Relaxed structures: CdInAsS

A uniaxial stress strained CdInAsS along [0001]. Positive strain is tensile. Indices refer to the conventional cell of the ordered crystal (R3m). The atoms and the rest of the lattice relaxed, so that the only stress is the imposed one.

CdInAsS (R3m), relaxed in r2SCAN-L (VASP):
{"group": "R3m", "cell": {"a": 4.267, "c": 20.809}, "sites": [["As", "3a", 0, 0, 0.1269], ["Cd", "3a", 0, 0, 0], ["In", "3a", 0, 0, 0.502], ["S", "3a", 0, 0, 0.6243]]}

CdInAsS (R3m), -1.5% uniaxial strain along [0001], relaxed in HSE06 (VASP):
{"group": "R3m", "cell": {"a": 4.269, "c": 20.438}, "sites": [["As", "3a", 0, 0, 0.8725], ["Cd", "3a", 0, 0, 0.0005], ["In", "3a", 0, 0, 0.4986], ["S", "3a", 0, 0, 0.3751]]}

CdInAsS (R3m), -1.5% uniaxial strain along [0001], relaxed in PBEsol (Quantum ESPRESSO):
{"group": "R3m", "cell": {"a": 4.241, "c": 20.275}, "sites": [["As", "3a", 0, 0, 0.1269], ["Cd", "3a", 0, 0, 0.9989], ["In", "3a", 0, 0, 0.5016], ["S", "3a", 0, 0, 0.6257]]}

CdInAsS (R3m), -1.5% uniaxial strain along [0001], relaxed in r2SCAN (VASP):
{"group": "R3m", "cell": {"a": 4.269, "c": 20.43}, "sites": [["As", "3a", 0, 0, 0.1273], ["Cd", "3a", 0, 0, 0.9995], ["In", "3a", 0, 0, 0.5013], ["S", "3a", 0, 0, 0.6251]]}

CdInAsS (R3m), -1.5% uniaxial strain along [0001], relaxed in r2SCAN-L (VASP):
{"group": "R3m", "cell": {"a": 4.284, "c": 20.497}, "sites": [["As", "3a", 0, 0, 0.8726], ["Cd", "3a", 0, 0, 0.0007], ["In", "3a", 0, 0, 0.4985], ["S", "3a", 0, 0, 0.3749]]}

CdInAsS (R3m), -0.75% uniaxial strain along [0001], relaxed in HSE06 (VASP):
{"group": "R3m", "cell": {"a": 4.261, "c": 20.594}, "sites": [["As", "3a", 0, 0, 0.8728], ["Cd", "3a", 0, 0, 0.0001], ["In", "3a", 0, 0, 0.4984], ["S", "3a", 0, 0, 0.3755]]}

CdInAsS (R3m), -0.75% uniaxial strain along [0001], relaxed in PBEsol (Quantum ESPRESSO):
{"group": "R3m", "cell": {"a": 4.233, "c": 20.43}, "sites": [["As", "3a", 0, 0, 0.1266], ["Cd", "3a", 0, 0, 0.9993], ["In", "3a", 0, 0, 0.5019], ["S", "3a", 0, 0, 0.6253]]}

CdInAsS (R3m), -0.75% uniaxial strain along [0001], relaxed in r2SCAN (VASP):
{"group": "R3m", "cell": {"a": 4.261, "c": 20.586}, "sites": [["As", "3a", 0, 0, 0.8729], ["Cd", "3a", 0, 0, 0.0001], ["In", "3a", 0, 0, 0.4985], ["S", "3a", 0, 0, 0.3753]]}

CdInAsS (R3m), -0.75% uniaxial strain along [0001], relaxed in r2SCAN-L (VASP):
{"group": "R3m", "cell": {"a": 4.275, "c": 20.653}, "sites": [["As", "3a", 0, 0, 0.1271], ["Cd", "3a", 0, 0, 0.9997], ["In", "3a", 0, 0, 0.5017], ["S", "3a", 0, 0, 0.6247]]}

CdInAsS (R3m), +0.75% uniaxial strain along [0001], relaxed in HSE06 (VASP):
{"group": "R3m", "cell": {"a": 4.245, "c": 20.905}, "sites": [["As", "3a", 0, 0, 0.8732], ["Cd", "3a", 0, 0, 0.9995], ["In", "3a", 0, 0, 0.4979], ["S", "3a", 0, 0, 0.3762]]}

CdInAsS (R3m), +0.75% uniaxial strain along [0001], relaxed in PBEsol (Quantum ESPRESSO):
{"group": "R3m", "cell": {"a": 4.216, "c": 20.738}, "sites": [["As", "3a", 0, 0, 0.1261], ["Cd", "3a", 0, 0, 0], ["In", "3a", 0, 0, 0.5025], ["S", "3a", 0, 0, 0.6246]]}

CdInAsS (R3m), +0.75% uniaxial strain along [0001], relaxed in r2SCAN (VASP):
{"group": "R3m", "cell": {"a": 4.244, "c": 20.897}, "sites": [["As", "3a", 0, 0, 0.1266], ["Cd", "3a", 0, 0, 0.0006], ["In", "3a", 0, 0, 0.502], ["S", "3a", 0, 0, 0.624]]}

CdInAsS (R3m), +0.75% uniaxial strain along [0001], relaxed in r2SCAN-L (VASP):
{"group": "R3m", "cell": {"a": 4.257, "c": 20.965}, "sites": [["As", "3a", 0, 0, 0.8734], ["Cd", "3a", 0, 0, 0.9996], ["In", "3a", 0, 0, 0.4978], ["S", "3a", 0, 0, 0.376]]}

CdInAsS (R3m), +1.5% uniaxial strain along [0001], relaxed in HSE06 (VASP):
{"group": "R3m", "cell": {"a": 4.237, "c": 21.061}, "sites": [["As", "3a", 0, 0, 0.8734], ["Cd", "3a", 0, 0, 0.9992], ["In", "3a", 0, 0, 0.4976], ["S", "3a", 0, 0, 0.3766]]}

CdInAsS (R3m), +1.5% uniaxial strain along [0001], relaxed in PBEsol (Quantum ESPRESSO):
{"group": "R3m", "cell": {"a": 4.208, "c": 20.893}, "sites": [["As", "3a", 0, 0, 0.1259], ["Cd", "3a", 0, 0, 0.0003], ["In", "3a", 0, 0, 0.5027], ["S", "3a", 0, 0, 0.6243]]}

CdInAsS (R3m), +1.5% uniaxial strain along [0001], relaxed in r2SCAN (VASP):
{"group": "R3m", "cell": {"a": 4.236, "c": 21.052}, "sites": [["As", "3a", 0, 0, 0.1264], ["Cd", "3a", 0, 0, 0.0009], ["In", "3a", 0, 0, 0.5023], ["S", "3a", 0, 0, 0.6236]]}

CdInAsS (R3m), +1.5% uniaxial strain along [0001], relaxed in r2SCAN-L (VASP):
{"group": "R3m", "cell": {"a": 4.248, "c": 21.121}, "sites": [["As", "3a", 0, 0, 0.1264], ["Cd", "3a", 0, 0, 0.0007], ["In", "3a", 0, 0, 0.5025], ["S", "3a", 0, 0, 0.6237]]}

CdInAsS (R3m), +1.5% uniaxial strain along [0001], other dimensions held, relaxed in HSE06 (VASP):
{"group": "R3m", "cell": {"a": 4.253, "c": 21.061}, "sites": [["As", "3a", 0, 0, 0.8733], ["Cd", "3a", 0, 0, 0.9993], ["In", "3a", 0, 0, 0.4977], ["S", "3a", 0, 0, 0.3765]]}

CdInAsS (R3m), +1.5% uniaxial strain along [0001], other dimensions held, relaxed in PBEsol (Quantum ESPRESSO):
{"group": "R3m", "cell": {"a": 4.224, "c": 20.893}, "sites": [["As", "3a", 0, 0, 0.874], ["Cd", "3a", 0, 0, 0.9998], ["In", "3a", 0, 0, 0.4974], ["S", "3a", 0, 0, 0.3757]]}

CdInAsS (R3m), +1.5% uniaxial strain along [0001], other dimensions held, relaxed in r2SCAN (VASP):
{"group": "R3m", "cell": {"a": 4.252, "c": 21.052}, "sites": [["As", "3a", 0, 0, 0.8735], ["Cd", "3a", 0, 0, 0.9992], ["In", "3a", 0, 0, 0.4978], ["S", "3a", 0, 0, 0.3763]]}

CdInAsS (R3m), +1.5% uniaxial strain along [0001], other dimensions held, relaxed in r2SCAN-L (VASP):
{"group": "R3m", "cell": {"a": 4.267, "c": 21.121}, "sites": [["As", "3a", 0, 0, 0.8735], ["Cd", "3a", 0, 0, 0.9995], ["In", "3a", 0, 0, 0.4976], ["S", "3a", 0, 0, 0.3762]]}
